Relaxed surfaces of Ta5C4 (C2/m)

Miller indices refer to the conventional cell with roughly a = 10.3 Å, b = 3.1 Å, c = 7.6 Å, beta = 119.3°. A slab's termination, or an adsorbate's site, needn't be the most stable one. Unless it was free, the lattice is the bulk crystal's, which may come from another functional.

A (31-2) slab (16 C and 20 Ta atoms), relaxed in r2SCAN:
36
Lattice="6.9928 0 0 -0.0476 7.0109 0 0 0 21.6669" pbc="T T F"
C 2.126 0.754 7.402
C 6.265 2.14 7.415
C 0.707 4.897 7.404
C 4.841 6.282 7.399
Ta 4.254 1.285 7.618
Ta 1.309 2.778 7.635
Ta 5.673 4.276 7.634
Ta -0.018 7.007 7.625
Ta 2.717 5.698 7.677
C 6.972 0 9.692
Ta 2.112 0.699 9.696
C 4.196 1.438 9.683
C 1.396 2.786 9.716
C 5.602 4.23 9.693
Ta 6.289 2.115 9.786
Ta 3.477 3.513 9.791
Ta 0.7 4.928 9.787
Ta 4.845 6.33 9.78
Ta 0.025 0.007 11.887
Ta 4.17 1.409 11.879
Ta 1.393 2.824 11.875
Ta 5.574 4.222 11.881
C 6.261 2.107 11.974
C 3.474 3.551 11.95
C 0.674 4.899 11.984
Ta 2.758 5.638 11.971
C 4.891 6.337 11.975
Ta 2.154 0.639 13.99
Ta 6.191 2.061 14.032
Ta 3.561 3.559 14.032
Ta 0.616 5.052 14.049
Ta 4.841 6.341 14.042
C 0.029 0.055 14.268
C 4.163 1.44 14.263
C 5.598 4.197 14.252
C 2.745 5.583 14.264

A (31-2) slab with H added as an adsorbate (16 C, 1 H and 20 Ta atoms), relaxed in r2SCAN with the first 18 atoms held:
37
Lattice="6.9928 0 0 -0.0476 7.0109 0 0 0 21.6669" pbc="T T F"
C 4.841 6.282 6.149
C 2.126 0.754 6.152
C 6.265 2.14 6.165
C 0.707 4.897 6.154
Ta 4.254 1.285 6.368
Ta 1.309 2.778 6.385
Ta 5.673 4.276 6.384
Ta 2.717 5.698 6.427
Ta -0.018 7.007 6.375
C 6.972 0 8.442
Ta 2.112 0.699 8.446
C 4.196 1.438 8.433
C 5.602 4.23 8.443
Ta 6.289 2.115 8.536
C 1.396 2.786 8.466
Ta 3.477 3.513 8.541
Ta 0.7 4.928 8.537
Ta 4.845 6.33 8.53
Ta 0.048 0.007 10.636
Ta 4.156 1.393 10.627
Ta 1.396 2.809 10.619
Ta 5.575 4.219 10.632
C 6.252 2.099 10.727
C 3.475 3.539 10.705
C 0.674 4.893 10.736
Ta 2.758 5.631 10.72
C 4.898 6.334 10.729
Ta 2.155 0.628 12.739
Ta 6.184 2.051 12.779
H 1.435 2.796 12.797
Ta 3.566 3.548 12.782
Ta 0.617 5.046 12.795
Ta 4.845 6.324 12.792
C 0.024 0.048 13.019
C 4.168 1.423 13.012
C 5.603 4.195 13.005
C 2.752 5.571 13.008

A (31-2) slab with H added as an adsorbate (16 C, 1 H and 20 Ta atoms), relaxed in r2SCAN with the first 18 atoms held:
37
Lattice="6.9928 0 0 -0.0476 7.0109 0 0 0 21.6669" pbc="T T F"
C 4.841 6.282 6.149
C 2.126 0.754 6.152
C 6.265 2.14 6.165
C 0.707 4.897 6.154
Ta 4.254 1.285 6.368
Ta 1.309 2.778 6.385
Ta 5.673 4.276 6.384
Ta 2.717 5.698 6.427
Ta -0.018 7.007 6.375
C 6.972 0 8.442
Ta 2.112 0.699 8.446
C 4.196 1.438 8.433
C 5.602 4.23 8.443
Ta 6.289 2.115 8.536
C 1.396 2.786 8.466
Ta 3.477 3.513 8.541
Ta 0.7 4.928 8.537
Ta 4.845 6.33 8.53
Ta 0.069 0.008 10.637
Ta 4.139 1.388 10.627
Ta 1.398 2.827 10.609
Ta 5.578 4.214 10.632
C 6.248 2.09 10.717
C 3.479 3.534 10.712
C 0.678 4.897 10.732
Ta 2.77 5.621 10.722
C 4.91 6.332 10.724
Ta 2.182 0.662 12.821
Ta 6.209 2.037 12.762
Ta 3.535 3.498 12.81
Ta 0.638 5.057 12.794
Ta 4.849 6.292 12.785
C 0.036 0.037 13.005
C 4.24 1.391 12.974
C 5.617 4.179 13.01
C 2.759 5.569 13.022
H 2.016 2.486 13.645

A (31-2) slab with Cl added as an adsorbate (16 C, 1 Cl and 20 Ta atoms), relaxed in r2SCAN with the first 18 atoms held:
37
Lattice="6.9928 0 0 -0.0476 7.0109 0 0 0 21.6669" pbc="T T F"
C 4.841 6.282 6.149
C 2.126 0.754 6.152
C 6.265 2.14 6.165
C 0.707 4.897 6.154
Ta 4.254 1.285 6.368
Ta 1.309 2.778 6.385
Ta 5.673 4.276 6.384
Ta 2.717 5.698 6.427
Ta -0.018 7.007 6.375
C 6.972 0 8.442
Ta 2.112 0.699 8.446
C 4.196 1.438 8.433
C 5.602 4.23 8.443
Ta 6.289 2.115 8.536
C 1.396 2.786 8.466
Ta 3.477 3.513 8.541
Ta 0.7 4.928 8.537
Ta 4.845 6.33 8.53
Ta 0.058 0.011 10.631
Ta 4.137 1.396 10.632
Ta 1.4 2.835 10.637
Ta 5.569 4.221 10.63
C 6.247 2.097 10.71
C 3.482 3.541 10.718
C 0.677 4.904 10.726
Ta 2.776 5.616 10.712
C 4.907 6.341 10.717
Ta 6.206 2.051 12.757
Ta 3.546 3.535 12.838
Ta 0.632 5.066 12.783
Ta 4.84 6.321 12.782
Ta 2.165 0.662 12.869
C 0.019 0.042 13
C 4.23 1.412 12.959
C 5.594 4.192 12.999
C 2.746 5.607 13.012
Cl 1.982 2.491 14.707
